Relaxed point defects in Ti6Pt7Ge7 (R3)

Each is one defect in a periodic cell, named by the atoms that it adds and removes. Nearby atoms may have rearranged, and its site needn't be the most stable one. Unless it was free, the lattice is the bulk crystal's, which may come from another functional.

One interstitial He atom (Ge21HePt21Ti18), relaxed in r2SCAN with the lattice free:
61
Lattice="5.5448 9.6038 0 0 -19.2077 0 0 -19.2077 -10.2583" pbc="T T T"
Ti 1.56 -27.414 -10.249
Ti 0.791 -23.357 -10.249
He 0.004 -19.205 -10.231
Ti 3.207 -16.448 -10.249
Ge 0.004 -32.01 -8.66
Ge 3.237 -29.206 -8.604
Ge 2.414 -25.172 -8.579
Ge 1.505 -21.008 -8.604
Ge 4.721 -18.308 -8.579
Ge 0.816 -17.004 -8.604
Ge 3.967 -14.134 -8.579
Pt 4.827 -24.698 -7.753
Pt 3.926 -20.635 -7.753
Pt 2.35 -12.282 -7.753
Pt 1.488 -27.377 -7.62
Pt 0.795 -23.438 -7.62
Pt 3.275 -16.404 -7.62
Pt 0.004 -19.205 -7.529
Ti 0.729 -29.731 -6.866
Ti 3.213 -22.918 -6.866
Ti 1.616 -14.57 -6.866
Ti 2.394 -18.757 -6.838
Ti 4.743 -11.894 -6.838
Ti 3.967 -7.756 -6.838
Ge 3.918 -20.566 -5.175
Ge 2.414 -12.31 -5.175
Ge 4.771 -5.531 -5.175
Ge 0.868 -23.297 -5.094
Ge 0.004 -19.205 -5.06
Ge 3.117 -16.411 -5.094
Ge 1.573 -8.303 -5.094
Pt 0.004 -25.607 -4.372
Pt 2.379 -18.695 -4.27
Pt 1.516 -14.524 -4.27
Pt 4.803 -11.912 -4.27
Pt 0.739 -10.633 -4.27
Pt 3.921 -7.799 -4.27
Pt 3.303 -3.647 -4.27
Ti 1.635 -20.995 -3.376
Ti 0.739 -16.898 -3.376
Ti 3.953 -14.124 -3.443
Ti 3.183 -10.118 -3.376
Ti 2.43 -5.957 -3.443
Ti 4.72 0.882 -3.443
Ge 0.004 -6.4 -1.774
Ge 1.634 -14.604 -1.733
Ge 4.795 -11.809 -1.651
Ge 0.75 -10.491 -1.733
Ge 4.014 -7.844 -1.651
Ge 3.174 -3.709 -1.733
Ge 2.294 0.454 -1.651
Pt 0.004 -12.802 -1.016
Pt 0.869 -16.79 -0.883
Pt 3.025 -10.06 -0.883
Pt 2.358 -5.971 -0.902
Pt 1.664 -1.954 -0.883
Pt 4.744 0.952 -0.902
Pt 4.001 5.028 -0.902
Ti 2.401 -12.331 -0.078
Ti 4.759 -5.51 -0.078
Ti 3.943 -1.358 -0.078
